Relaxed surfaces of CoMn (P4/mmm)

Miller indices refer to the conventional cell with roughly a = 2.9 Å, c = 22.8 Å. A slab's termination, or an adsorbate's site, needn't be the most stable one. Unless it was free, the lattice is the bulk crystal's, which may come from another functional.

A (001) slab (8 Co and 8 Mn atoms, net moment 0.4 μB), relaxed in RPBE with the first 13 atoms held:
16
Lattice="2.9292 0 0 0 2.9292 0 0 0 35.6956" pbc="T T F"
Mn 0 0 5.897
Co 1.465 1.465 7.376
Co 0 0 8.741
Mn 1.465 1.465 10.234
Mn 0 0 11.636
Co 1.465 1.465 13.097
Co 0 0 14.468
Co 1.465 1.465 15.839
Mn 0 0 17.3
Mn 1.465 1.465 18.702
Co 0 0 20.195
Co 1.465 1.465 21.553
Mn 0 0 23.046
Mn 1.465 1.465 24.445
Co 0 0 25.901
Mn 1.465 1.465 27.33

A (001) slab with H added as an adsorbate (32 Co, 1 H and 32 Mn atoms, net moment 1.2 μB), relaxed in RPBE with the first 52 atoms held:
65
Lattice="5.8583 0 0 0 5.8583 0 0 0 35.6956" pbc="T T F"
Mn 1.465 1.465 5.868
Mn 4.394 1.465 5.868
Mn 1.465 4.394 5.868
Mn 4.394 4.394 5.868
Co 0 0 7.3
Co 2.929 0 7.3
Co 0 2.929 7.3
Co 2.929 2.929 7.3
Mn 1.465 1.465 8.759
Mn 4.394 1.465 8.759
Mn 1.465 4.394 8.759
Mn 4.394 4.394 8.759
Mn 0 0 10.149
Mn 2.929 0 10.149
Mn 0 2.929 10.149
Mn 2.929 2.929 10.149
Co 1.465 1.465 11.643
Co 4.394 1.465 11.643
Co 1.465 4.394 11.643
Co 4.394 4.394 11.643
Co 0 0 13
Co 2.929 0 13
Co 0 2.929 13
Co 2.929 2.929 13
Mn 1.465 1.465 14.493
Mn 4.394 1.465 14.493
Mn 1.465 4.394 14.493
Mn 4.394 4.394 14.493
Mn 0 0 15.895
Mn 2.929 0 15.895
Mn 0 2.929 15.895
Mn 2.929 2.929 15.895
Co 1.465 1.465 17.357
Co 4.394 1.465 17.357
Co 1.465 4.394 17.357
Co 4.394 4.394 17.357
Co 0 0 18.728
Co 2.929 0 18.728
Co 0 2.929 18.728
Co 2.929 2.929 18.728
Co 1.465 1.465 20.098
Co 4.394 1.465 20.098
Co 1.465 4.394 20.098
Co 4.394 4.394 20.098
Mn 0 0 21.56
Mn 2.929 0 21.56
Mn 0 2.929 21.56
Mn 2.929 2.929 21.56
Mn 1.465 1.465 22.962
Mn 4.394 1.465 22.962
Mn 1.465 4.394 22.962
Mn 4.394 4.394 22.962
Co 0.001 0.003 24.415
Co 2.926 0.002 24.417
Co 0.001 2.926 24.415
Co 2.926 2.927 24.417
Co 4.39 1.465 25.793
Co 1.466 4.394 25.793
Co 4.388 4.394 25.801
Co 1.463 1.465 25.861
Mn 2.952 2.956 27.266
Mn 5.823 2.96 27.254
Mn 2.952 5.832 27.266
Mn 5.823 5.827 27.254
H 1.479 1.465 27.549

A (001) slab (32 Co and 32 Mn atoms, net moment 1.7 μB), relaxed in RPBE with the first 52 atoms held:
64
Lattice="5.8583 0 0 0 5.8583 0 0 0 35.6956" pbc="T T F"
Mn 1.465 1.465 5.868
Mn 4.394 1.465 5.868
Mn 1.465 4.394 5.868
Mn 4.394 4.394 5.868
Co 0 0 7.3
Co 2.929 0 7.3
Co 0 2.929 7.3
Co 2.929 2.929 7.3
Mn 1.465 1.465 8.759
Mn 4.394 1.465 8.759
Mn 1.465 4.394 8.759
Mn 4.394 4.394 8.759
Mn 0 0 10.149
Mn 2.929 0 10.149
Mn 0 2.929 10.149
Mn 2.929 2.929 10.149
Co 1.465 1.465 11.643
Co 4.394 1.465 11.643
Co 1.465 4.394 11.643
Co 4.394 4.394 11.643
Co 0 0 13
Co 2.929 0 13
Co 0 2.929 13
Co 2.929 2.929 13
Mn 1.465 1.465 14.493
Mn 4.394 1.465 14.493
Mn 1.465 4.394 14.493
Mn 4.394 4.394 14.493
Mn 0 0 15.895
Mn 2.929 0 15.895
Mn 0 2.929 15.895
Mn 2.929 2.929 15.895
Co 1.465 1.465 17.357
Co 4.394 1.465 17.357
Co 1.465 4.394 17.357
Co 4.394 4.394 17.357
Co 0 0 18.728
Co 2.929 0 18.728
Co 0 2.929 18.728
Co 2.929 2.929 18.728
Co 1.465 1.465 20.098
Co 4.394 1.465 20.098
Co 1.465 4.394 20.098
Co 4.394 4.394 20.098
Mn 0 0 21.56
Mn 2.929 0 21.56
Mn 0 2.929 21.56
Mn 2.929 2.929 21.56
Mn 1.465 1.465 22.962
Mn 4.394 1.465 22.962
Mn 1.465 4.394 22.962
Mn 4.394 4.394 22.962
Co 0 0 24.432
Co 2.929 0 24.432
Co 0 2.929 24.432
Co 2.929 2.929 24.432
Co 1.464 1.464 25.801
Co 4.394 1.464 25.8
Co 1.464 4.394 25.8
Co 4.394 4.394 25.801
Mn 2.929 2.929 27.276
Mn 5.857 2.929 27.277
Mn 2.929 5.857 27.277
Mn 5.857 5.857 27.277
